Relaxed surfaces of BaGeTeO6 (P312)

Miller indices refer to the conventional cell with roughly a = 5.1 Å, c = 5.8 Å. A slab's termination, or an adsorbate's site, needn't be the most stable one. Unless it was free, the lattice is the bulk crystal's, which may come from another functional.

A (10-11) slab (3 Ba, 3 Ge, 18 O and 3 Te atoms), relaxed in r2SCAN+rVV10 with the first 9 atoms held:
27
Lattice="5.0979 0 0 2.549 7.296 0 0 0 25.0308" pbc="T T F"
O 4.519 0.494 11.415
O 6.099 5.045 11.438
Ge 2.549 6.046 11.915
O 3.519 4.439 12.236
Ba 2.549 1.953 12.501
O 4.097 6.774 12.752
Te 5.098 5.156 13.087
O 6.677 6.167 13.55
O 5.676 3.39 13.616
O 1.066 0.649 7.989
O 2.24 3.252 7.973
O 3.514 0.052 8.66
Ge 2.535 1.706 8.655
Ba 5.216 4.63 8.749
O 4.19 2.275 9.489
Te 5.128 0.596 9.573
O 3.124 6.082 10.09
O 1.596 1.552 10.238
O 3.658 2.237 14.882
O 4.566 5.103 14.995
Ge 5.154 3.346 15.419
O 1.017 1.708 15.647
Ba 2.473 6.571 15.946
O 1.618 3.977 16.357
Te 2.651 2.349 16.456
O 4.164 3.361 17.045
O 2.92 0.779 17.336

A (2-1-12) slab (6 Ba, 6 Ge, 36 O and 6 Te atoms), relaxed in r2SCAN+rVV10:
54
Lattice="7.7284 0 0 0 8.8299 0 0 0 25.9416" pbc="T T F"
O 1.571 4.469 7.714
O 3.715 1.89 7.972
O 3.991 6.646 8.054
O 1.008 6.992 8.245
O 0.803 1.873 8.27
Ba 5.949 4.583 8.279
Ge 2.536 5.883 8.533
Te 2.359 2.937 8.568
O 3.527 4.312 9.218
O 7.039 8.816 9.724
Ba 4.377 8.671 9.856
Ge 0.4 1.471 10.091
O 6.705 2.744 10.07
O 6.842 6.093 10.101
Te 0.565 7.377 10.07
O 2.129 6.237 10.294
O 1.686 0.076 10.378
O 1.867 2.659 10.364
O 5.341 4.507 11.728
O 0.101 1.627 11.952
O 4.976 1.73 12.017
Te 6.46 2.966 11.999
Ge 6.596 5.902 12.032
O 0.282 7.136 11.968
O 5.181 7.17 12.029
Ba 2.692 4.442 12.134
O 0.006 4.403 12.258
O 3.681 8.818 13.684
Ba 0.995 0.027 13.808
Ge 4.819 1.487 13.91
O 6.235 2.756 13.913
O 6.44 6.145 13.924
Te 4.956 7.381 13.943
O 3.405 2.721 13.973
O 3.586 6.042 13.99
O 6.075 0.092 14.214
O 1.558 1.822 15.647
O 2.001 4.491 15.564
O 1.821 7.074 15.578
O 4.573 1.678 15.84
Te 3.122 2.962 15.872
Ge 3.287 5.886 15.85
O 4.711 7.159 15.871
Ba 7.038 4.256 16.085
O 4.377 4.401 16.217
O 0.16 8.727 16.724
Ge 1.151 1.468 17.409
Te 1.328 7.352 17.373
Ba 5.467 0.168 17.662
O 2.679 2.577 17.696
O 2.884 6.288 17.671
O 7.425 2.231 17.887
O 7.7 6.305 17.97
O 2.116 0.054 18.228

A (11-22) slab (6 Ba, 6 Ge, 36 O and 6 Te atoms), relaxed in r2SCAN+rVV10:
54
Lattice="7.7284 0 0 0 8.8299 0 0 0 27.6806" pbc="T T F"
O 2.222 4.437 8.114
O 0.387 2.36 8.708
O 0.326 6.431 8.828
Ba 6.163 4.625 9.195
Te 1.986 2.996 9.33
Ge 1.863 5.868 9.36
O 3.889 2.739 9.483
O 3.749 6.085 9.458
O 4.291 0.008 9.754
O 1.486 4.408 10.506
Ba 7.586 8.779 10.511
O 2.041 1.615 10.668
O 1.97 7.185 10.734
Ge 3.927 1.449 10.934
Te 3.874 7.365 10.929
O 5.747 1.762 11.345
O 5.738 6.986 11.28
O 5.946 4.42 11.739
O 3.645 0.02 12.111
O 3.716 2.671 12.404
O 3.741 6.133 12.429
Te 5.556 2.934 12.908
Ge 5.538 5.864 12.895
Ba 1.809 4.43 13.102
O 7.365 6.056 13.349
O 7.404 2.742 13.407
O 7.674 0.001 13.612
O 5.099 4.416 14.068
O 5.407 1.641 14.332
O 5.368 7.157 14.274
Ba 3.235 0.015 14.578
Ge 7.234 1.449 14.785
Te 7.216 7.349 14.773
O 1.304 1.718 15.252
O 1.328 7.086 15.277
O 1.399 4.435 15.569
O 6.827 0.005 15.942
O 7.026 6.177 16.336
O 7.035 2.571 16.401
Ge 1.117 5.864 16.746
Te 1.17 2.95 16.751
O 3.074 2.77 16.947
O 3.003 6.03 17.013
Ba 5.187 4.364 17.17
O 3.559 8.823 17.174
O 0.753 4.423 17.926
O 1.295 1.67 18.222
O 1.155 7.153 18.197
Ge 3.181 1.453 18.321
Te 3.058 7.411 18.35
Ba 6.609 0.211 18.486
O 4.718 2.016 18.852
O 4.657 6.775 18.973
O 2.822 0.022 19.566

A (0001) slab (6 Ba, 6 Ge, 36 O and 6 Te atoms), relaxed in r2SCAN+rVV10:
54
Lattice="5.0979 0 0 0 8.8299 0 0 0 33.2258" pbc="T T F"
Ba 5.061 8.817 8.311
O 0.956 1.678 9.747
O 3.568 2.657 9.683
O 0.617 4.384 9.734
O 3.558 6.216 9.658
O 1.009 7.159 9.728
O 3.055 8.826 9.674
Te 2.558 1.507 10.826
Ge 5.081 2.975 10.776
Te 5.088 5.852 10.765
Ge 2.565 7.326 10.814
O 4.139 1.716 11.899
O 1.533 2.725 11.89
O 4.476 4.398 11.882
O 1.57 6.125 11.869
O 4.114 7.126 11.879
O 2.002 8.812 11.876
Ba 2.537 4.429 13.709
Ba 0.013 8.816 13.705
O 0.964 1.714 15.524
O 3.543 2.725 15.527
O 0.578 4.396 15.535
O 3.524 6.13 15.531
O 1.007 7.125 15.528
O 3.128 8.813 15.52
Te 2.546 1.471 16.606
Ge 5.093 2.943 16.613
Te 0.003 5.886 16.62
Ge 2.554 7.358 16.613
O 4.123 1.715 17.695
O 1.542 2.71 17.698
O 4.519 4.398 17.706
O 1.585 6.129 17.702
O 4.104 7.14 17.699
O 1.971 8.811 17.691
Ba 0.012 0.014 19.517
Ba 2.536 4.401 19.521
O 3.533 2.711 21.347
O 0.547 4.397 21.35
O 3.508 6.131 21.327
O 1.016 7.14 21.336
O 3.171 8.813 21.344
O 0.979 1.71 21.357
Ge 5.082 2.911 22.412
Te 5.089 5.922 22.4
Ge 2.566 7.39 22.45
Te 2.558 1.437 22.461
O 1.54 2.744 23.497
O 1.593 6.093 23.478
O 4.078 7.072 23.542
O 1.932 8.799 23.492
O 4.089 1.801 23.568
O 4.592 4.411 23.552
Ba 2.586 4.402 24.915
